Relaxed structures: Fd-3m C(100) on Cmcm La3TaO7(100)

9 cells of C(100) on 1 of La3TaO7(100), with [01-1] along [010]; the film is strained by +2.6% and −0.3% in the plane and −0.2% along its normal. The learned potential PET-MAD placed the film on the substrate, for up to three pairs of terminations. DFT then relaxed up to 6 Å on each side of the interface, with the rest of the substrate held and the rest of the film rigid, and the same atoms of each slab alone.

The interface (C144H18La24O56Ta8), relaxed in r2SCAN+rVV10:
250
Lattice="7.5291 0 0 0 7.7489 0 0 0 51.2" pbc="T T F"
La 6.269 1.939 6.713
La 1.255 5.812 6.71
O 4.249 1.937 7.311
O 3.27 5.81 7.313
O 1.351 0.164 7.608
O 1.344 3.712 7.604
O 6.177 4.042 7.609
O 6.182 7.585 7.602
La 3.759 3.874 8.691
La 3.766 7.748 8.687
O 7.055 1.938 9.048
O 0.473 5.813 9.041
Ta 0.001 0.001 9.063
Ta 7.528 3.874 9.063
O 3.924 1.936 10.251
O 3.607 5.812 10.253
O 1.399 0.277 10.389
O 1.405 3.6 10.384
O 6.13 4.15 10.39
O 6.126 7.472 10.384
La 5.926 1.936 11.472
La 1.604 5.811 11.473
La 2.258 1.937 11.961
La 5.271 5.812 11.961
O 0.193 1.937 13.044
O 7.337 5.812 13.044
O 5.162 0.267 13.103
O 5.162 3.608 13.103
O 2.367 4.141 13.103
O 2.367 7.482 13.103
La 0 0 14.494
Ta 3.765 0 14.494
O 3.276 1.937 14.494
La 0 3.875 14.494
Ta 3.765 3.875 14.494
O 4.253 5.812 14.494
O 5.162 0.267 15.886
O 0.193 1.937 15.944
O 5.162 3.608 15.886
O 2.367 4.141 15.886
O 7.337 5.812 15.944
O 2.367 7.482 15.886
La 2.258 1.937 17.027
La 5.271 5.812 17.027
La 6.022 1.937 17.546
La 1.507 5.812 17.546
O 3.957 1.937 18.629
O 3.572 5.812 18.629
O 1.397 0.267 18.688
O 1.397 3.608 18.688
O 6.132 4.141 18.688
O 6.132 7.482 18.688
Ta 0 0 20.079
La 3.765 0 20.079
O 7.041 1.937 20.079
Ta 0 3.875 20.079
La 3.765 3.875 20.079
O 0.488 5.812 20.079
O 1.397 0.267 21.471
O 3.957 1.937 21.529
O 1.397 3.608 21.471
O 6.132 4.141 21.471
O 3.572 5.812 21.529
O 6.132 7.482 21.471
La 6.022 1.937 22.613
La 1.507 5.812 22.613
La 2.206 1.878 23.13
La 5.335 5.812 23.117
O 4.865 0.337 23.974
O 2.601 4.161 23.961
O 0.167 1.862 24.342
O 5.302 3.611 24.312
O 7.366 5.783 24.335
O 2.243 7.443 24.371
O 3.299 1.991 25.543
Ta 3.737 3.931 25.489
O 4.237 5.849 25.539
Ta 3.817 0.061 25.59
La 7.31 3.765 25.913
La 0.261 7.631 25.982
O 5.32 0.175 26.795
O 2.254 4.138 26.763
O 4.986 3.711 27.055
O 2.574 7.692 27.121
O 0.473 1.929 27.31
O 7.098 5.741 27.308
La 2.5 2.205 27.968
La 5.037 5.827 27.972
C 1.277 3.798 30.236
C 3.775 4.157 30.159
C 6.262 4.328 30.249
C 1.261 0.881 30.417
C 3.773 0.899 30.408
C 6.285 0.878 30.436
C 1.263 7.242 30.434
C 3.776 7.227 30.417
C 6.286 7.24 30.417
C 0.008 4.064 30.941
C 5.021 4.011 30.978
C 2.523 4.087 30.977
C 2.516 1.349 31.121
C 0.013 1.355 31.105
C 5.027 1.362 31.106
C 0.006 6.766 31.106
C 2.523 6.762 31.105
C 5.031 6.776 31.123
C 0.014 2.711 31.904
C 2.516 2.712 31.92
C 5.028 2.725 31.913
C 0.005 5.412 31.906
C 2.522 5.403 31.913
C 5.033 5.422 31.923
C 0.009 0.186 32.152
C 2.521 0.183 32.155
C 5.026 0.196 32.157
C 1.263 2.751 32.824
C 3.775 2.752 32.824
C 6.283 2.757 32.821
C 1.265 5.364 32.819
C 3.775 5.367 32.823
C 6.286 5.373 32.824
C 1.264 0.186 32.98
C 3.773 0.19 32.981
C 6.284 0.19 32.979
C 1.263 4.061 33.728
C 3.773 4.06 33.728
C 6.285 4.063 33.729
C 1.264 1.485 33.788
C 3.771 1.488 33.79
C 6.288 1.489 33.788
C 1.261 6.635 33.787
C 3.775 6.637 33.787
C 6.283 6.639 33.788
C 0.009 1.48 34.656
C 2.519 1.48 34.656
C 5.029 1.48 34.656
C 0.009 4.063 34.656
C 2.519 4.063 34.656
C 5.029 4.063 34.656
C 0.009 6.646 34.656
C 2.519 6.646 34.656
C 5.029 6.646 34.656
C 0.009 0.188 35.544
C 2.519 0.188 35.544
C 5.029 0.188 35.544
C 0.009 2.771 35.544
C 2.519 2.771 35.544
C 5.029 2.771 35.544
C 0.009 5.354 35.544
C 2.519 5.354 35.544
C 5.029 5.354 35.544
C 1.264 0.188 36.431
C 3.774 0.188 36.431
C 6.283 0.188 36.431
C 1.264 2.771 36.431
C 3.774 2.771 36.431
C 6.283 2.771 36.431
C 1.264 5.354 36.431
C 3.774 5.354 36.431
C 6.283 5.354 36.431
C 1.264 1.48 37.319
C 3.774 1.48 37.319
C 6.283 1.48 37.319
C 1.264 4.063 37.319
C 3.774 4.063 37.319
C 6.283 4.063 37.319
C 1.264 6.646 37.319
C 3.774 6.646 37.319
C 6.283 6.646 37.319
C 0.009 1.48 38.207
C 2.519 1.48 38.207
C 5.029 1.48 38.207
C 0.009 4.063 38.207
C 2.519 4.063 38.207
C 5.029 4.063 38.207
C 0.009 6.646 38.207
C 2.519 6.646 38.207
C 5.029 6.646 38.207
C 0.009 0.188 39.094
C 2.519 0.188 39.094
C 5.029 0.188 39.094
C 0.009 2.771 39.094
C 2.519 2.771 39.094
C 5.029 2.771 39.094
C 0.009 5.354 39.094
C 2.519 5.354 39.094
C 5.029 5.354 39.094
C 1.264 0.188 39.978
C 3.773 0.188 39.978
C 6.283 0.188 39.978
C 1.264 2.771 39.978
C 3.773 2.771 39.978
C 6.283 2.771 39.978
C 1.264 5.354 39.978
C 3.773 5.354 39.978
C 6.283 5.354 39.978
C 1.264 1.48 40.863
C 3.774 1.48 40.863
C 6.284 1.48 40.863
C 1.264 4.063 40.863
C 3.774 4.063 40.863
C 6.284 4.063 40.863
C 1.264 6.645 40.863
C 3.774 6.645 40.863
C 6.284 6.645 40.863
C 0.009 1.477 41.744
C 2.519 1.477 41.744
C 5.028 1.477 41.744
C 0.009 4.06 41.744
C 2.519 4.06 41.744
C 5.028 4.06 41.744
C 0.009 6.643 41.744
C 2.519 6.643 41.744
C 5.028 6.643 41.744
C 0.009 0.182 42.641
C 2.519 0.182 42.641
C 5.029 0.182 42.641
C 0.009 2.765 42.641
C 2.519 2.765 42.641
C 5.029 2.765 42.641
C 0.009 5.348 42.641
C 2.519 5.348 42.641
C 5.029 5.348 42.641
C 1.264 0.336 43.478
C 3.774 0.336 43.478
C 6.284 0.336 43.478
C 1.264 2.919 43.478
C 3.774 2.919 43.478
C 6.284 2.919 43.478
C 1.264 5.502 43.478
C 3.774 5.502 43.478
C 6.284 5.502 43.478
H 1.26 1.338 43.755
H 3.77 1.338 43.755
H 6.28 1.338 43.755
H 1.26 3.921 43.755
H 3.77 3.921 43.755
H 6.28 3.921 43.755
H 1.26 6.504 43.755
H 3.77 6.504 43.755
H 6.28 6.504 43.755
H 1.269 2.48 44.474
H 3.779 2.48 44.474
H 6.288 2.48 44.474
H 1.269 5.063 44.474
H 3.779 5.063 44.474
H 6.288 5.063 44.474
H 1.269 7.646 44.474
H 3.779 7.646 44.474
H 6.288 7.646 44.474

The strained slab of Fd-3m C(100) alone (C144H18), relaxed in r2SCAN+rVV10:
162
Lattice="7.5291 0 0 0 7.7489 0 0 0 28" pbc="T T F"
C 1.277 4.321 6.886
C 3.79 4.32 6.888
C 6.297 4.324 6.884
C 1.279 0.89 7.053
C 3.788 0.889 7.055
C 6.3 0.889 7.055
C 1.279 7.258 7.066
C 3.787 7.257 7.068
C 6.3 7.256 7.068
C 0.022 3.988 7.618
C 2.532 3.988 7.617
C 5.045 3.989 7.621
C 0.025 1.363 7.748
C 2.533 1.362 7.748
C 5.044 1.359 7.748
C 0.026 6.777 7.74
C 2.533 6.778 7.74
C 5.044 6.78 7.739
C 2.536 5.426 8.549
C 5.043 5.431 8.549
C 0.026 2.721 8.56
C 2.534 2.722 8.559
C 5.042 2.719 8.557
C 0.023 5.426 8.55
C 0.023 0.2 8.793
C 2.532 0.201 8.795
C 5.044 0.2 8.797
C 1.28 2.743 9.475
C 3.788 2.744 9.473
C 6.298 2.746 9.47
C 1.28 5.366 9.458
C 3.79 5.365 9.46
C 6.297 5.364 9.46
C 1.277 0.191 9.62
C 3.788 0.19 9.62
C 6.3 0.192 9.622
C 1.278 1.484 10.434
C 3.788 1.484 10.432
C 6.298 1.488 10.432
C 1.278 4.058 10.37
C 3.788 4.056 10.371
C 6.298 4.056 10.372
C 1.278 6.641 10.427
C 3.788 6.641 10.428
C 6.298 6.641 10.427
C 0.024 1.477 11.299
C 2.533 1.477 11.299
C 5.043 1.477 11.299
C 0.024 4.06 11.299
C 2.533 4.06 11.299
C 5.043 4.06 11.299
C 0.024 6.643 11.299
C 2.533 6.643 11.299
C 5.043 6.643 11.299
C 0.024 0.186 12.187
C 2.533 0.186 12.187
C 5.043 0.186 12.187
C 0.024 2.769 12.187
C 2.533 2.769 12.187
C 5.043 2.769 12.187
C 0.024 5.352 12.187
C 2.533 5.352 12.187
C 5.043 5.352 12.187
C 1.278 0.186 13.075
C 3.788 0.186 13.075
C 6.298 0.186 13.075
C 1.278 2.769 13.075
C 3.788 2.769 13.075
C 6.298 2.769 13.075
C 1.278 5.352 13.075
C 3.788 5.352 13.075
C 6.298 5.352 13.075
C 1.278 1.477 13.963
C 3.788 1.477 13.963
C 6.298 1.477 13.963
C 1.278 4.06 13.963
C 3.788 4.06 13.963
C 6.298 4.06 13.963
C 1.278 6.643 13.963
C 3.788 6.643 13.963
C 6.298 6.643 13.963
C 0.024 1.477 14.85
C 2.533 1.477 14.85
C 5.043 1.477 14.85
C 0.024 4.06 14.85
C 2.533 4.06 14.85
C 5.043 4.06 14.85
C 0.024 6.643 14.85
C 2.533 6.643 14.85
C 5.043 6.643 14.85
C 0.024 0.186 15.738
C 2.533 0.186 15.738
C 5.043 0.186 15.738
C 0.024 2.769 15.738
C 2.533 2.769 15.738
C 5.043 2.769 15.738
C 0.024 5.352 15.738
C 2.533 5.352 15.738
C 5.043 5.352 15.738
C 1.278 0.185 16.621
C 3.788 0.185 16.621
C 6.298 0.185 16.621
C 1.278 2.768 16.621
C 3.788 2.768 16.621
C 6.298 2.768 16.621
C 1.278 5.351 16.621
C 3.788 5.351 16.621
C 6.298 5.351 16.621
C 1.279 1.477 17.506
C 3.788 1.477 17.506
C 6.298 1.477 17.506
C 1.279 4.06 17.506
C 3.788 4.06 17.506
C 6.298 4.06 17.506
C 1.279 6.643 17.506
C 3.788 6.643 17.506
C 6.298 6.643 17.506
C 0.023 1.474 18.388
C 2.533 1.474 18.388
C 5.043 1.474 18.388
C 0.023 4.057 18.388
C 2.533 4.057 18.388
C 5.043 4.057 18.388
C 0.023 6.64 18.388
C 2.533 6.64 18.388
C 5.043 6.64 18.388
C 0.024 0.179 19.284
C 2.534 0.179 19.284
C 5.043 0.179 19.284
C 0.024 2.762 19.284
C 2.534 2.762 19.284
C 5.043 2.762 19.284
C 0.024 5.345 19.284
C 2.534 5.345 19.284
C 5.043 5.345 19.284
C 1.279 0.333 20.121
C 3.789 0.333 20.121
C 6.298 0.333 20.121
C 1.279 2.916 20.121
C 3.789 2.916 20.121
C 6.298 2.916 20.121
C 1.279 5.499 20.121
C 3.789 5.499 20.121
C 6.298 5.499 20.121
H 1.275 1.335 20.399
H 3.784 1.335 20.399
H 6.294 1.335 20.399
H 1.275 3.918 20.399
H 3.784 3.918 20.399
H 6.294 3.918 20.399
H 1.275 6.501 20.399
H 3.784 6.501 20.399
H 6.294 6.501 20.399
H 1.283 2.477 21.118
H 3.793 2.477 21.118
H 6.303 2.477 21.118
H 1.283 5.06 21.118
H 3.793 5.06 21.118
H 6.303 5.06 21.118
H 1.283 7.643 21.118
H 3.793 7.643 21.118
H 6.303 7.643 21.118
